Relaxed point defects in MgTa2O6 (P42/mnm)

Each is one defect in a periodic cell, named by the atoms that it adds and removes. Nearby atoms may have rearranged, and its site needn't be the most stable one. Unless it was free, the lattice is the bulk crystal's, which may come from another functional.

Fe in place of one Mg atom (FeMg9O60Ta20, charge +3, atomic moments summing to 2.9 μB), loosely relaxed in r2SCAN:
90
Lattice="0 4.7241 9.1912 9.4482 -4.7241 0 4.7241 9.4482 0" pbc="T T T"
O 1.381 1.396 0
O 3.211 3.212 0.002
Mg 4.718 4.721 0.009
Mg 9.462 4.707 0.002
O 6.196 6.176 0.001
O 13.298 5.601 1.392
O 5.609 8.576 1.39
Ta 7.034 -2.314 1.517
Ta 7.078 2.38 1.537
Ta 7.143 7.041 1.526
O 5.672 -0.959 1.615
O 10.414 -0.938 1.603
O 3.769 0.965 1.593
O 8.5 0.952 1.622
Ta 11.815 2.349 1.573
Ta 2.378 2.369 1.581
O 5.671 3.771 1.613
O 10.408 3.752 1.598
O 3.755 5.661 1.601
O 8.507 5.686 1.613
O 10.925 6.077 2.944
O 8.094 -1.47 2.961
Ta 9.447 -0.006 3.007
O 1.389 1.396 2.97
O 6.129 1.404 2.98
O 10.869 1.41 2.996
O 3.298 3.311 2.998
O 8.048 3.315 2.986
Ta 4.732 4.732 3.049
O 6.087 6.192 2.957
O 3.348 8.056 2.96
O 7.974 8.099 2.954
Ta 4.698 0.048 3.062
Ta 9.479 4.682 3.065
Ta 4.73 9.449 3.111
O 3.845 0.917 4.612
O 8.546 0.884 4.619
Mg 2.365 2.369 4.622
Mg 7.077 2.365 4.599
O 0.902 3.83 4.631
O 5.605 3.831 4.598
O 10.361 3.817 4.596
O 3.816 5.63 4.591
O 8.571 5.617 4.589
O 13.275 5.618 4.556
Mg 2.364 7.086 4.593
Mg 7.1 7.082 4.588
Mg 11.812 7.078 4.565
O 10.332 8.531 4.575
O 5.631 8.564 4.568
Ta 9.448 -0.002 6.076
Ta 9.444 4.716 6.138
Ta 4.697 4.766 6.122
Ta 9.479 9.4 6.124
O 6.202 1.349 6.233
O 10.829 1.392 6.227
O 8.09 3.256 6.229
O 3.251 3.37 6.244
O 6.129 6.133 6.201
O 10.878 6.136 6.189
O 3.307 8.038 6.191
O 8.048 8.044 6.207
O 12.788 8.052 6.217
Ta 4.73 9.454 6.18
O 6.083 10.918 6.226
O 5.67 3.761 7.574
O 10.421 3.787 7.586
O 3.769 5.695 7.589
O 8.506 5.677 7.574
Ta 2.361 7.099 7.614
Ta 11.799 7.079 7.606
O 5.676 8.496 7.565
O 10.408 8.482 7.594
O 3.762 10.386 7.584
O 8.504 10.407 7.572
Ta 7.034 2.407 7.661
Ta 7.098 7.068 7.651
Ta 7.143 11.762 7.67
O 8.567 0.872 7.797
O 0.878 3.847 7.795
O 3.273 3.257 9.189
O 7.981 3.272 9.186
Fe 0.002 4.724 9.189
Mg 4.714 4.741 9.185
Mg 9.459 4.727 9.178
O 6.196 6.186 9.19
O 10.966 6.235 9.184
O 7.981 7.986 9.189
O 12.795 8.052 9.187
O 10.904 10.915 9.19

Fe in place of one Mg atom (FeMg19O120Ta40, charge +1, atomic moments summing to 4.8 μB), relaxed in r2SCAN:
180
Lattice="4.7241 9.4482 -9.1912 4.7241 9.4482 9.1912 9.4482 -4.7241 -9.1912" pbc="T T T"
O 13.236 5.659 -16.833
O 12.77 3.321 -15.402
Mg 11.814 2.36 -13.784
O 13.273 5.621 -13.798
Mg 11.806 7.087 -13.79
O 15.07 8.55 -13.785
Ta 9.457 4.713 -12.252
O 10.858 1.405 -12.177
O 12.767 3.315 -12.181
O 10.856 6.13 -12.178
O 12.762 8.038 -12.18
Ta 14.165 9.442 -12.246
O 10.404 -0.954 -10.798
O 10.406 3.769 -10.801
O 8.497 5.676 -10.799
O 13.217 5.676 -10.804
O 10.4 8.493 -10.8
O 15.125 8.498 -10.8
O 13.219 10.403 -10.801
Ta 11.814 2.36 -10.732
Ta 7.104 7.067 -10.732
Ta 11.804 7.086 -10.733
Ta 16.528 11.801 -10.749
Mg 9.446 0.002 -9.191
O 10.913 1.465 -9.191
O 7.986 3.256 -9.191
O 12.713 3.257 -9.191
Mg 9.453 4.715 -9.191
O 6.19 6.185 -9.191
O 10.912 6.185 -9.191
O 7.989 7.981 -9.191
O 12.706 7.981 -9.191
Mg 9.446 9.449 -9.191
Mg 14.172 9.451 -9.191
O 10.914 10.91 -9.191
O 15.649 10.925 -9.191
O 17.458 12.733 -9.191
Ta 11.805 7.086 -7.65
O 10.403 -0.954 -7.585
O 8.492 0.952 -7.579
Ta 7.086 2.362 -7.647
Ta 11.814 2.36 -7.65
O 5.68 3.772 -7.579
O 10.406 3.769 -7.581
O 8.497 5.676 -7.583
O 13.217 5.676 -7.578
Ta 7.104 7.068 -7.65
O 5.659 8.514 -7.642
O 10.399 8.493 -7.582
O 15.125 8.498 -7.583
O 8.493 10.405 -7.584
O 13.219 10.403 -7.581
Ta 11.81 11.811 -7.649
Ta 16.528 11.8 -7.635
O 15.128 13.216 -7.584
O 8.051 -1.425 -6.21
O 6.13 1.407 -6.205
O 10.858 1.405 -6.206
O 8.042 3.317 -6.204
O 12.768 3.315 -6.201
O 6.121 6.149 -6.211
O 10.856 6.13 -6.205
O 12.762 8.038 -6.202
O 8.024 8.053 -6.211
O 6.126 10.851 -6.211
O 10.854 10.855 -6.205
O 15.583 10.858 -6.202
O 8.038 12.762 -6.202
O 12.766 12.765 -6.204
O 15.596 15.568 -6.212
Ta 9.45 0.001 -6.139
Ta 4.721 4.722 -6.139
Ta 9.457 4.713 -6.131
Ta 4.723 9.448 -6.118
Ta 14.165 9.442 -6.137
Ta 9.449 9.452 -6.141
Ta 14.172 14.169 -6.141
O 5.614 -0.9 -4.593
O 3.823 0.902 -4.596
O 8.548 0.895 -4.598
Mg 7.086 2.362 -4.596
Mg 11.814 2.36 -4.599
O 5.624 3.829 -4.598
O 10.35 3.822 -4.596
O 3.827 5.622 -4.594
O 8.558 5.624 -4.593
O 13.274 5.622 -4.584
Mg 7.09 7.085 -4.598
Mg 11.806 7.087 -4.593
O 10.338 8.549 -4.598
O 15.07 8.55 -4.598
O 5.623 8.55 -4.607
O 13.273 10.343 -4.593
O 8.547 10.35 -4.595
Mg 7.082 11.812 -4.593
Mg 11.81 11.81 -4.595
O 10.348 13.277 -4.594
O 15.074 13.27 -4.596
O 13.282 15.072 -4.598
Ta 4.732 4.73 -3.054
Ta 14.175 9.45 -3.053
Ta 9.44 9.459 -3.06
Ta 9.446 14.171 -3.053
O 3.3 -1.396 -2.979
Ta 4.725 0.003 -3.05
O 6.13 1.407 -2.987
O 10.858 1.41 -2.99
O 3.314 3.314 -2.989
O 8.042 3.317 -2.986
O 12.771 3.321 -2.98
Ta 9.447 4.72 -3.05
O 6.134 6.134 -2.989
O 10.873 6.119 -2.98
O 8.04 8.042 -2.987
O 12.776 8.023 -2.98
Ta 4.724 9.448 -3.041
O 6.129 10.857 -2.99
O 10.854 10.855 -2.987
O 8.038 12.767 -2.986
O 12.766 12.766 -2.987
O 10.845 15.597 -2.981
O 3.769 0.956 -1.607
Ta 2.369 2.372 -1.557
O 5.677 3.769 -1.61
O 10.404 3.767 -1.607
O 3.771 5.674 -1.608
O 8.497 5.679 -1.609
O 5.679 8.496 -1.613
O 10.4 8.496 -1.608
O 8.49 10.403 -1.61
O 13.216 10.4 -1.612
O 10.404 13.22 -1.612
O 8.493 15.126 -1.606
Ta 7.086 2.361 -1.542
O 13.237 5.658 -1.549
Ta 7.092 7.086 -1.541
Ta 11.792 7.104 -1.541
Ta 7.083 11.812 -1.542
Ta 11.81 11.81 -1.544
Fe 0 0 0
O 1.438 1.439 0
O 3.248 3.247 0
O 7.982 3.262 0
Mg 4.725 4.721 0
Mg 9.45 4.723 0
O 6.19 6.191 0
O 10.908 6.191 0
O 7.984 7.988 0
O 12.706 7.988 0
Mg 4.724 9.448 0
Mg 9.444 9.457 0
O 6.183 10.915 0
O 10.911 10.916 0
O 7.983 12.707 0
Mg 9.45 14.17 0
Ta 7.092 7.086 1.541
Ta 11.792 7.105 1.541
Ta 7.082 11.812 1.541
Ta 2.368 2.372 1.558
O 5.677 3.769 1.61
O 3.771 5.674 1.609
O 8.497 5.68 1.609
O 5.679 8.496 1.613
O 10.399 8.496 1.607
O 8.49 10.403 1.61
O 8.493 15.126 1.606
O 6.134 6.134 2.988
O 8.04 8.042 2.987
Ta 4.724 9.448 3.041
O 6.129 10.857 2.989
O 8.038 12.767 2.986
Ta 4.732 4.73 3.054
Ta 9.44 9.459 3.061
O 3.826 5.622 4.594
Mg 7.09 7.085 4.598
O 5.623 8.551 4.607
Mg 7.082 11.812 4.593
Ta 4.725 9.448 6.118
O 6.126 10.852 6.21
O 5.66 8.514 7.641

Fe in place of one Mg atom (FeMg9O60Ta20, charge +3, atomic moments summing to 2.9 μB), loosely relaxed in HSE06:
90
Lattice="0 4.7241 9.1912 9.4482 -4.7241 0 4.7241 9.4482 0" pbc="T T T"
O 1.382 1.399 0.001
O 3.197 3.2 0.003
Mg 4.716 4.721 0.011
Mg 9.466 4.703 0.002
O 6.209 6.176 0.001
O 13.296 5.602 1.398
O 5.609 8.576 1.399
Ta 7.032 -2.315 1.516
Ta 7.079 2.379 1.538
Ta 7.142 7.043 1.526
O 5.672 -0.963 1.621
O 10.414 -0.937 1.613
O 3.762 0.967 1.604
O 8.501 0.953 1.631
Ta 2.373 2.368 1.585
Ta 11.818 2.352 1.575
O 5.673 3.767 1.623
O 10.41 3.75 1.608
O 3.753 5.661 1.615
O 8.503 5.691 1.62
O 10.917 6.078 2.934
O 7.977 8.099 2.946
O 8.091 -1.465 2.952
Ta 9.441 -0.009 3.007
O 1.383 1.4 2.965
O 6.127 1.398 2.97
O 10.865 1.41 2.985
O 3.299 3.314 2.987
O 8.052 3.317 2.975
O 6.086 6.188 2.95
O 3.346 8.058 2.954
Ta 4.696 0.047 3.06
Ta 4.738 4.734 3.051
Ta 9.48 4.683 3.064
Ta 4.728 9.45 3.1
O 3.85 0.908 4.611
O 8.552 0.875 4.623
Mg 2.366 2.372 4.625
Mg 7.078 2.364 4.598
O 0.896 3.84 4.633
O 5.601 3.837 4.599
O 10.352 3.823 4.595
O 3.825 5.625 4.592
O 8.575 5.61 4.589
O 13.281 5.608 4.554
Mg 2.364 7.086 4.593
Mg 7.099 7.084 4.589
Mg 11.81 7.076 4.561
O 10.326 8.54 4.576
O 5.625 8.573 4.564
Ta 9.45 -0.003 6.087
Ta 9.439 4.713 6.136
Ta 4.697 4.765 6.124
Ta 9.481 9.401 6.126
O 6.2 1.348 6.241
O 10.831 1.39 6.233
O 8.091 3.26 6.237
O 6.124 6.13 6.213
O 10.878 6.134 6.199
O 3.312 8.038 6.202
O 12.793 8.048 6.222
O 8.049 8.05 6.218
Ta 4.735 9.457 6.181
O 6.085 10.913 6.234
O 3.259 3.37 6.253
O 5.674 3.757 7.568
O 10.424 3.786 7.572
O 3.767 5.697 7.579
O 8.504 5.681 7.564
Ta 2.359 7.096 7.611
Ta 11.803 7.08 7.602
O 5.676 8.495 7.556
O 10.414 8.481 7.583
O 3.763 10.385 7.574
O 8.504 10.411 7.566
Ta 7.035 2.405 7.661
Ta 7.098 7.069 7.65
Ta 7.144 11.762 7.67
O 8.568 0.871 7.788
O 0.88 3.846 7.789
O 3.27 3.248 9.189
O 7.968 3.272 9.186
Fe 0.002 4.724 9.189
Mg 4.711 4.744 9.185
Mg 9.46 4.727 9.176
O 6.205 6.191 9.19
O 10.98 6.247 9.184
O 7.971 7.981 9.189
O 12.795 8.049 9.187
O 10.907 10.924 9.189

Fe in place of one Mg atom (FeMg9O60Ta20, charge +2, atomic moments summing to 3.9 μB), loosely relaxed in HSE06:
90
Lattice="0 4.7241 9.1912 9.4482 -4.7241 0 4.7241 9.4482 0" pbc="T T T"
Mg 4.728 4.732 0.003
Mg 9.463 4.709 0.002
O 10.908 6.199 0.002
O 13.286 5.617 1.423
O 5.619 8.564 1.421
Ta 7.042 -2.322 1.528
Ta 11.806 2.341 1.543
Ta 2.378 2.382 1.542
Ta 7.084 2.373 1.539
Ta 7.133 7.046 1.528
O 5.676 -0.962 1.622
O 10.415 -0.939 1.626
O 8.489 0.946 1.64
O 3.776 0.975 1.604
O 10.396 3.745 1.609
O 5.687 3.773 1.625
O 3.753 5.663 1.62
O 8.5 5.689 1.617
O 1.396 1.4 2.945
O 10.907 6.083 2.943
O 6.093 6.185 2.949
O 3.335 8.056 2.942
O 7.988 8.094 2.946
O 8.081 -1.461 2.961
Ta 9.452 -0.001 3.029
O 6.128 1.403 2.977
O 10.852 1.401 2.999
O 3.314 3.321 2.994
O 8.049 3.314 2.978
Ta 4.727 4.721 3.047
Ta 4.697 0.047 3.056
Ta 9.476 4.684 3.062
Ta 4.728 9.449 3.075
O 13.288 5.613 4.548
O 3.847 0.903 4.609
O 8.55 0.873 4.631
Mg 2.361 2.367 4.605
Mg 7.082 2.363 4.603
O 0.888 3.835 4.639
O 5.611 3.841 4.602
O 10.343 3.82 4.592
O 3.833 5.628 4.595
O 8.566 5.607 4.585
Mg 2.364 7.086 4.593
Mg 7.094 7.084 4.584
Mg 11.816 7.081 4.582
O 10.33 8.545 4.578
O 5.628 8.575 4.556
Ta 9.45 -0.003 6.113
Ta 9.449 4.726 6.14
Ta 4.702 4.764 6.125
Ta 9.479 9.401 6.13
O 6.189 1.354 6.241
O 10.841 1.391 6.245
O 8.084 3.263 6.239
O 3.27 3.365 6.244
O 6.128 6.133 6.209
O 10.863 6.127 6.193
O 3.325 8.047 6.189
O 8.048 8.045 6.211
O 12.781 8.048 6.242
Ta 4.725 9.451 6.158
O 6.095 10.909 6.226
O 5.687 8.502 7.547
O 5.677 3.758 7.57
O 10.424 3.785 7.567
O 3.78 5.703 7.578
O 8.489 5.675 7.562
Ta 2.37 7.107 7.644
Ta 7.092 7.075 7.649
Ta 11.798 7.067 7.644
O 10.4 8.472 7.582
O 3.762 10.387 7.561
O 8.501 10.41 7.565
Ta 7.043 2.401 7.66
Ta 7.136 11.769 7.658
O 8.558 0.884 7.766
O 0.891 3.831 7.763
O 3.268 3.249 9.186
O 7.967 3.269 9.19
Fe 0.002 4.724 9.189
Mg 4.714 4.739 9.185
Mg 9.448 4.716 9.184
O 1.469 6.21 9.189
O 6.202 6.194 9.189
O 10.919 6.187 9.188
O 3.258 7.985 9.19
O 7.974 7.978 9.189
O 12.708 7.962 9.189
O 6.21 10.903 9.188

Fe in place of one Mg atom (FeMg9O60Ta20, charge +1, atomic moments summing to 4.9 μB), relaxed in HSE06:
90
Lattice="0 4.7241 9.1912 9.4482 -4.7241 0 4.7241 9.4482 0" pbc="T T T"
O 3.239 3.239 -0.001
Mg 4.724 4.724 0.001
Mg 9.454 4.719 -0.001
O 6.203 6.188 -0.001
Ta 7.067 -2.345 1.532
Ta 7.09 2.364 1.539
Ta 7.109 7.069 1.538
O 5.68 -0.961 1.62
O 10.408 -0.951 1.615
O 3.765 0.959 1.611
O 8.497 0.954 1.621
Ta 2.367 2.37 1.555
Ta 11.81 2.352 1.552
O 5.681 3.767 1.62
O 10.407 3.763 1.61
O 3.764 5.676 1.617
O 8.497 5.686 1.617
O 13.241 5.66 1.552
O 5.661 8.513 1.553
O 8.058 -1.425 2.971
Ta 9.444 -0.006 3.04
O 1.4 1.403 2.969
O 6.131 1.402 2.972
O 10.856 1.406 2.978
O 3.313 3.317 2.978
O 8.048 3.318 2.974
Ta 4.736 4.725 3.049
O 6.12 6.146 2.97
O 10.875 6.114 2.962
O 3.325 8.049 2.967
O 8.024 8.059 2.968
Ta 4.711 0.019 3.053
Ta 9.464 4.708 3.055
Ta 4.725 9.448 3.066
O 3.84 0.895 4.598
O 8.557 0.885 4.603
Mg 2.366 2.364 4.602
Mg 7.084 2.362 4.594
O 0.894 3.837 4.605
O 5.612 3.834 4.595
O 10.342 3.829 4.593
O 3.835 5.618 4.594
O 8.565 5.614 4.592
O 13.283 5.611 4.582
Mg 2.364 7.086 4.593
Mg 7.093 7.085 4.594
Mg 11.811 7.083 4.585
O 5.62 8.563 4.584
O 10.337 8.553 4.589
Ta 9.452 0 6.121
Ta 4.713 4.739 6.132
Ta 9.441 4.723 6.139
Ta 9.465 9.428 6.134
Ta 4.733 9.454 6.147
O 6.153 1.388 6.219
O 10.852 1.399 6.22
O 3.302 3.334 6.225
O 8.057 3.302 6.218
O 6.129 6.13 6.213
O 10.864 6.131 6.209
O 3.32 8.041 6.209
O 8.045 8.045 6.215
O 12.776 8.044 6.218
O 6.118 10.873 6.215
O 8.516 0.934 7.635
Ta 7.068 2.378 7.649
O 0.935 3.787 7.635
O 5.68 3.761 7.57
O 10.412 3.772 7.57
O 3.77 5.685 7.577
O 8.495 5.68 7.567
Ta 2.367 7.096 7.634
Ta 7.086 7.084 7.648
Ta 11.809 7.077 7.632
O 5.68 8.494 7.566
O 10.411 8.489 7.576
O 3.769 10.399 7.572
O 8.496 10.408 7.568
Ta 7.109 11.793 7.655
O 3.258 3.252 9.189
O 7.974 3.26 9.187
Fe 0.002 4.724 9.189
Mg 4.722 4.729 9.188
Mg 9.452 4.724 9.186
O 1.442 6.174 9.189
O 6.202 6.193 9.19
O 10.937 6.208 9.188
O 7.975 7.979 9.189
O 12.734 7.998 9.189
O 10.918 10.92 9.189

Fe in place of one Mg atom (FeMg9O60Ta20, atomic moments summing to 3.9 μB), loosely relaxed in HSE06:
90
Lattice="0 4.7241 9.1912 9.4482 -4.7241 0 4.7241 9.4482 0" pbc="T T T"
Mg 9.445 0.001 0.005
O 6.199 1.47 -0.001
O 6.209 6.183 0
Ta 7.068 -2.34 1.538
Ta 7.102 2.349 1.541
Ta 11.813 2.349 1.546
Ta 2.353 2.382 1.548
Ta 7.117 7.062 1.538
O 10.402 -0.954 1.613
O 5.673 -0.946 1.612
O 3.758 0.959 1.616
O 8.497 0.959 1.614
O 5.683 3.762 1.614
O 10.412 3.763 1.613
O 3.773 5.679 1.616
O 8.507 5.669 1.611
O 13.197 5.705 1.65
O 5.711 8.466 1.653
O 8.036 -1.396 2.978
Ta 4.708 0.016 3.047
O 1.404 1.407 2.973
O 6.131 1.406 2.974
O 10.855 1.405 2.975
O 3.317 3.318 2.977
O 8.046 3.32 2.976
Ta 4.745 4.716 3.04
O 6.147 6.114 2.977
O 10.848 6.135 2.974
O 3.319 8.044 2.972
O 8.057 8.031 2.98
Ta 4.728 9.446 3.018
Ta 9.444 -0.004 3.073
Ta 9.466 4.71 3.055
O 3.831 0.885 4.596
O 8.561 0.892 4.594
Mg 2.363 2.365 4.598
Mg 7.088 2.361 4.594
O 0.89 3.836 4.591
O 5.613 3.833 4.594
O 10.339 3.829 4.598
O 3.838 5.618 4.589
O 8.564 5.614 4.593
O 13.286 5.612 4.596
Mg 2.364 7.086 4.593
Mg 7.089 7.087 4.593
Mg 11.814 7.083 4.589
O 5.616 8.556 4.593
O 10.345 8.562 4.591
Ta 4.712 4.738 6.132
Ta 9.429 4.731 6.148
Ta 9.468 9.432 6.139
Ta 4.733 9.454 6.114
Ta 9.45 0.001 6.169
O 6.119 1.417 6.208
O 10.858 1.404 6.215
O 3.329 3.313 6.213
O 8.03 3.334 6.21
O 6.131 6.128 6.211
O 10.86 6.129 6.209
O 3.322 8.043 6.213
O 8.046 8.042 6.213
O 12.773 8.041 6.214
O 6.141 10.844 6.209
O 8.466 0.982 7.534
O 0.98 3.742 7.538
Ta 7.059 2.383 7.65
O 5.669 3.778 7.576
O 10.403 3.769 7.571
O 3.765 5.684 7.574
O 8.493 5.686 7.573
Ta 2.364 7.099 7.64
Ta 7.074 7.1 7.648
Ta 11.822 7.065 7.638
O 5.679 8.489 7.573
O 10.418 8.488 7.571
O 3.774 10.401 7.574
O 8.504 10.393 7.575
Ta 7.11 11.788 7.649
O 3.263 3.246 9.189
O 7.967 3.265 9.187
Fe 0.002 4.724 9.189
Mg 4.715 4.737 9.189
O 1.463 6.196 9.188
O 10.927 6.196 9.189
O 3.25 7.976 9.189
O 7.978 7.978 9.188
O 12.714 7.976 9.19
Mg 4.731 9.447 9.183
Mg 9.461 9.435 9.189
O 10.913 10.925 9.19

Fe in place of one Mg atom (FeMg9O60Ta20, charge -1, atomic moments summing to 3.1 μB), loosely relaxed in HSE06:
90
Lattice="0 4.7241 9.1912 9.4482 -4.7241 0 4.7241 9.4482 0" pbc="T T T"
O 3.264 -1.476 0.004
Mg 4.717 0.015 0.002
Mg 9.446 0.002 0.004
O 6.196 1.472 0.001
O 10.924 1.469 0.001
O 12.716 3.252 0.001
O 6.209 6.18 0.001
Ta 7.07 -2.336 1.536
Ta 7.101 2.343 1.546
Ta 11.81 2.349 1.548
Ta 2.354 2.379 1.55
Ta 7.117 7.07 1.54
O 5.675 -0.938 1.613
O 10.404 -0.949 1.609
O 3.755 0.952 1.618
O 8.496 0.953 1.608
O 5.683 3.769 1.615
O 10.411 3.769 1.612
O 3.773 5.673 1.618
O 8.508 5.659 1.61
O 13.195 5.696 1.652
O 5.71 8.476 1.657
O 8.04 -1.403 2.977
O 1.401 1.419 2.971
O 6.135 1.417 2.974
O 10.856 1.41 2.978
O 3.32 3.317 2.98
O 8.048 3.314 2.978
Ta 4.748 4.72 3.044
O 6.143 6.119 2.984
O 10.843 6.141 2.975
O 3.317 8.036 2.971
O 8.058 8.017 2.979
Ta 4.725 9.446 3.017
Ta 4.709 0.01 3.052
Ta 9.445 -0.009 3.073
Ta 9.463 4.717 3.052
O 3.827 0.886 4.599
O 8.559 0.887 4.588
Mg 2.366 2.363 4.598
Mg 7.089 2.359 4.595
O 0.891 3.832 4.586
O 5.618 3.834 4.594
O 10.343 3.831 4.599
O 3.833 5.617 4.589
O 8.558 5.614 4.593
O 13.286 5.615 4.601
Mg 2.364 7.086 4.593
Mg 7.088 7.089 4.593
Mg 11.81 7.084 4.588
O 5.617 8.561 4.599
O 10.349 8.561 4.588
Ta 4.714 4.731 6.135
Ta 9.428 4.727 6.143
Ta 9.467 9.438 6.135
Ta 4.732 9.457 6.114
Ta 9.452 0.001 6.17
O 6.118 1.43 6.208
O 10.86 1.412 6.216
O 3.334 3.307 6.213
O 8.033 3.329 6.203
O 6.129 6.134 6.209
O 10.856 6.13 6.207
O 3.321 8.038 6.209
O 8.041 8.031 6.213
O 12.776 8.029 6.216
O 6.137 10.851 6.21
O 8.466 0.972 7.53
O 0.981 3.751 7.536
Ta 7.06 2.377 7.647
O 5.669 3.788 7.577
O 10.404 3.775 7.569
O 3.765 5.679 7.575
O 8.493 5.679 7.572
Ta 2.366 7.099 7.638
Ta 7.076 7.105 7.642
Ta 11.822 7.069 7.637
O 5.681 8.495 7.579
O 10.421 8.496 7.57
O 3.772 10.396 7.578
O 8.501 10.385 7.574
Ta 7.107 11.784 7.652
O 7.967 3.267 9.186
Fe 0.002 4.724 9.189
O 1.46 6.195 9.186
O 3.252 7.979 9.186
O 7.98 7.976 9.186
Mg 4.731 9.446 9.183
Mg 9.46 9.433 9.185
O 10.912 10.924 9.183

Fe in place of one Mg atom (FeMg9O60Ta20, charge +4), loosely relaxed in HSE06:
90
Lattice="0 4.7241 9.1912 9.4482 -4.7241 0 4.7241 9.4482 0" pbc="T T T"
O 3.261 -1.467 0.005
O 7.963 -1.467 0
Mg 4.694 0.032 0.001
O 1.418 1.459 0.013
O 6.206 1.462 0.006
O 10.99 1.536 0.007
O 3.237 3.247 0.016
O 7.977 3.245 0.006
O 12.806 3.346 0.008
Fe 14.024 4.576 0.011
Mg 4.727 4.739 0.027
Mg 9.469 4.676 0.01
O 6.204 6.188 0.008
O 10.901 6.183 0.002
O 13.3 5.563 1.341
O 5.567 8.594 1.334
Ta 6.994 -2.305 1.512
Ta 2.368 2.364 1.546
Ta 7.07 2.384 1.54
Ta 7.164 7.018 1.535
O 5.657 -0.963 1.621
O 10.42 -0.915 1.628
O 3.766 0.981 1.616
O 8.505 0.953 1.644
Ta 11.761 2.285 1.648
O 10.414 3.741 1.613
O 5.687 3.776 1.635
O 3.752 5.674 1.62
O 8.511 5.678 1.621
O 1.367 1.397 2.941
O 10.929 6.062 2.926
O 6.069 6.208 2.939
O 3.357 8.072 2.92
O 7.967 8.109 2.944
O 8.085 -1.485 2.956
Ta 9.407 -0.043 3.004
O 6.126 1.392 2.972
O 3.298 3.326 2.992
O 8.057 3.308 2.982
Ta 4.68 0.061 3.075
O 10.859 1.41 3.053
Ta 4.719 4.713 3.062
Ta 9.479 4.663 3.079
Ta 4.732 9.462 3.148
Mg 11.803 7.072 4.549
O 3.848 0.91 4.626
O 8.533 0.865 4.633
Mg 2.364 2.38 4.627
Mg 7.059 2.353 4.6
O 0.884 3.832 4.642
O 5.599 3.846 4.608
O 10.355 3.815 4.606
O 3.823 5.639 4.602
O 8.573 5.598 4.59
O 13.277 5.615 4.566
Mg 7.094 7.076 4.59
O 10.328 8.539 4.578
O 5.628 8.58 4.58
Mg 2.376 7.101 4.65
Ta 9.452 0.011 6.069
Ta 9.406 4.674 6.143
Ta 4.682 4.785 6.126
Ta 9.477 9.378 6.128
O 8.088 3.235 6.242
O 6.127 6.128 6.223
O 10.872 6.131 6.163
O 8.053 8.041 6.222
O 3.318 8.051 6.229
Ta 4.72 9.434 6.215
O 6.206 1.334 6.259
O 10.816 1.387 6.275
O 3.249 3.383 6.268
O 12.805 8.056 6.286
O 6.075 10.93 6.256
O 5.663 3.759 7.579
O 10.428 3.807 7.574
O 3.768 5.71 7.586
O 8.51 5.677 7.566
Ta 11.749 7.019 7.563
O 5.695 8.502 7.571
O 10.417 8.471 7.593
O 3.764 10.399 7.596
O 8.514 10.401 7.579
Ta 6.997 2.413 7.669
Ta 2.345 7.09 7.689
Ta 7.096 7.062 7.662
Ta 7.165 11.742 7.673
O 8.571 0.835 7.859
O 0.84 3.864 7.868
Mg 9.45 4.72 9.183
